Relaxed structures: P63/mmc Os(10-11) on Pnma Ir2Si(010)

6 cells of Os(10-11) on 2 of Ir2Si(010), with [2-1-1-3] along [100]; the film is strained by +4.0% and −3.9% in the plane and +0.1% along its normal. The learned potential PET-MAD placed the film on the substrate, for up to three pairs of terminations. DFT then relaxed up to 6 Å on each side of the interface, with the rest of the substrate held and the rest of the film rigid, and the same atoms of each slab alone.

The interface (Ir48Os72Si24), relaxed in r2SCAN+rVV10:
144
Lattice="5.2647 0 0 0 15.2913 0 0 0 35.84" pbc="T T F"
Si 3.662 4.52 6.642
Si 1.029 6.944 6.639
Si 3.662 12.165 6.642
Si 1.029 14.59 6.639
Ir 0.838 4.392 6.728
Ir 3.469 7.077 6.728
Ir 0.838 12.038 6.728
Ir 3.469 14.723 6.728
Ir 0.088 1.531 6.752
Ir 2.719 2.288 6.751
Ir 0.088 9.177 6.752
Ir 2.719 9.934 6.751
Si 4.168 0.748 8.64
Si 1.532 3.071 8.639
Si 4.168 8.394 8.64
Si 1.532 10.717 8.639
Ir 1.758 0.502 8.695
Ir 4.388 3.322 8.699
Ir 2.515 5.404 8.674
Ir 5.148 6.066 8.676
Ir 1.758 8.148 8.695
Ir 4.388 10.968 8.699
Ir 2.515 13.049 8.674
Ir 5.148 13.712 8.676
Ir 0.116 1.551 10.629
Ir 2.747 2.275 10.63
Ir 0.116 9.197 10.629
Ir 2.747 9.921 10.63
Ir 0.857 4.373 10.657
Si 3.695 4.596 10.659
Si 1.063 6.875 10.66
Ir 3.487 7.098 10.657
Ir 0.857 12.019 10.657
Si 3.695 12.242 10.659
Si 1.063 14.52 10.66
Ir 3.487 14.744 10.657
Ir 1.775 0.553 12.611
Si 4.134 0.768 12.594
Si 1.525 3.018 12.642
Ir 4.368 3.268 12.645
Ir 1.781 8.239 12.639
Si 4.192 8.432 12.636
Si 1.556 10.702 12.635
Ir 4.409 10.903 12.618
Ir 2.515 13.019 12.634
Ir 2.523 5.354 12.655
Ir 5.162 6.113 12.658
Ir 5.152 13.764 12.662
Ir 0.066 1.542 14.483
Ir 0.886 4.335 14.62
Si 1.126 6.926 14.607
Ir 3.503 7.118 14.624
Ir 0.109 9.235 14.648
Ir 2.777 9.962 14.633
Ir 0.852 12.037 14.587
Si 3.768 12.272 14.588
Ir 2.676 2.255 14.71
Si 3.732 4.609 14.67
Si 1.095 14.568 14.726
Ir 3.478 14.757 14.658
Ir 5.23 6.085 16.486
Ir 2.505 12.981 16.537
Si 3.833 0.727 16.627
Ir 4.444 3.139 16.565
Ir 1.799 8.312 16.614
Si 1.579 10.703 16.592
Ir 2.591 5.488 16.688
Si 4.2 8.404 16.681
Ir 4.419 10.99 16.699
Ir 5.189 13.745 16.728
Ir 1.044 0.939 16.844
Si 1.619 3.338 16.825
Os 2.834 1.86 18.592
Os 0.164 9.383 18.618
Os 0.991 12.018 18.572
Os 1.895 14.506 18.615
Os 4.471 6.884 18.74
Os 3.666 4.325 18.76
Os 2.794 10.05 18.826
Os 1.016 5.011 18.918
Os 3.694 12.628 18.888
Os 4.6 15.215 18.895
Os 0.191 2.479 18.981
Os 1.925 7.509 19.047
Os 4.75 10.991 20.634
Os 0.386 13.551 20.638
Os 1.253 0.808 20.661
Os 2.119 3.377 20.67
Os 2.978 5.897 20.716
Os 3.86 8.486 20.652
Os 2.179 11.661 20.924
Os 3.928 1.486 20.987
Os 4.82 4.03 21.046
Os 0.397 6.583 21.019
Os 1.295 9.125 21.002
Os 3.059 14.228 20.964
Os 4.062 12.568 22.738
Os 4.95 15.108 22.741
Os 0.545 2.361 22.765
Os 1.425 4.915 22.778
Os 2.292 7.479 22.773
Os 3.177 10.035 22.754
Os 2.372 0.5 23.073
Os 3.232 3.049 23.093
Os 4.104 5.609 23.112
Os 4.981 8.156 23.087
Os 0.599 10.707 23.081
Os 1.479 13.239 23.064
Os 4.264 1.398 24.814
Os 5.141 3.947 24.814
Os 0.754 6.495 24.814
Os 1.631 9.044 24.814
Os 2.509 11.592 24.814
Os 3.386 14.141 24.814
Os 1.684 2.072 25.156
Os 2.561 4.621 25.156
Os 3.439 7.169 25.156
Os 4.316 9.718 25.156
Os 5.194 12.266 25.156
Os 0.806 14.815 25.156
Os 2.709 0.43 26.941
Os 3.587 2.978 26.941
Os 4.464 5.527 26.941
Os 0.077 8.075 26.941
Os 0.954 10.624 26.941
Os 1.832 13.172 26.941
Os 0.109 1.095 27.234
Os 0.986 3.644 27.234
Os 1.864 6.192 27.234
Os 2.741 8.741 27.234
Os 3.619 11.29 27.234
Os 4.496 13.838 27.234
Os 2.115 2.019 28.946
Os 2.992 4.568 28.946
Os 3.869 7.117 28.946
Os 4.747 9.665 28.946
Os 0.36 12.214 28.946
Os 1.237 14.762 28.946
Os 3.846 0.104 29.214
Os 4.724 2.653 29.214
Os 0.336 5.201 29.214
Os 1.214 7.75 29.214
Os 2.091 10.298 29.214
Os 2.969 12.847 29.214

The strained slab of P63/mmc Os(10-11) alone (Os72), relaxed in r2SCAN+rVV10:
72
Lattice="5.2647 0 0 0 15.2913 0 0 0 24" pbc="T T F"
Os 2.846 1.83 6.746
Os 3.724 4.379 6.746
Os 4.601 6.927 6.746
Os 0.214 9.476 6.746
Os 1.091 12.025 6.746
Os 1.969 14.573 6.746
Os 0.17 2.441 7.016
Os 1.048 4.99 7.016
Os 1.924 7.538 7.016
Os 2.802 10.087 7.016
Os 3.68 12.635 7.016
Os 4.557 15.184 7.016
Os 1.275 0.836 8.714
Os 2.153 3.385 8.714
Os 3.03 5.933 8.713
Os 3.908 8.482 8.714
Os 4.785 11.031 8.714
Os 0.398 13.579 8.714
Os 3.939 1.494 9.021
Os 4.817 4.043 9.021
Os 0.43 6.591 9.021
Os 1.307 9.14 9.021
Os 2.184 11.689 9.021
Os 3.062 14.237 9.021
Os 0.575 2.393 10.81
Os 1.452 4.941 10.81
Os 2.329 7.49 10.81
Os 3.207 10.038 10.81
Os 4.084 12.587 10.81
Os 4.962 15.136 10.81
Os 2.385 0.523 11.139
Os 3.263 3.072 11.139
Os 4.14 5.62 11.139
Os 5.018 8.169 11.139
Os 0.63 10.717 11.139
Os 1.508 13.266 11.139
Os 4.292 1.416 12.862
Os 5.169 3.965 12.862
Os 0.782 6.513 12.862
Os 1.659 9.062 12.862
Os 2.537 11.61 12.862
Os 3.414 14.159 12.862
Os 1.712 2.09 13.205
Os 2.59 4.639 13.205
Os 3.467 7.187 13.205
Os 4.345 9.736 13.205
Os 5.222 12.284 13.205
Os 0.835 14.833 13.205
Os 2.737 0.448 14.99
Os 3.615 2.996 14.99
Os 4.492 5.545 14.99
Os 0.105 8.093 14.99
Os 0.982 10.642 14.99
Os 1.86 13.19 14.99
Os 0.137 1.113 15.284
Os 1.014 3.662 15.284
Os 1.892 6.21 15.284
Os 2.769 8.759 15.284
Os 3.647 11.308 15.284
Os 4.524 13.856 15.284
Os 2.143 2.037 16.995
Os 3.02 4.586 16.995
Os 3.898 7.135 16.995
Os 4.775 9.683 16.995
Os 0.388 12.232 16.995
Os 1.265 14.78 16.995
Os 3.874 0.122 17.263
Os 4.752 2.671 17.263
Os 0.365 5.219 17.263
Os 1.242 7.768 17.263
Os 2.119 10.316 17.263
Os 2.997 12.865 17.263
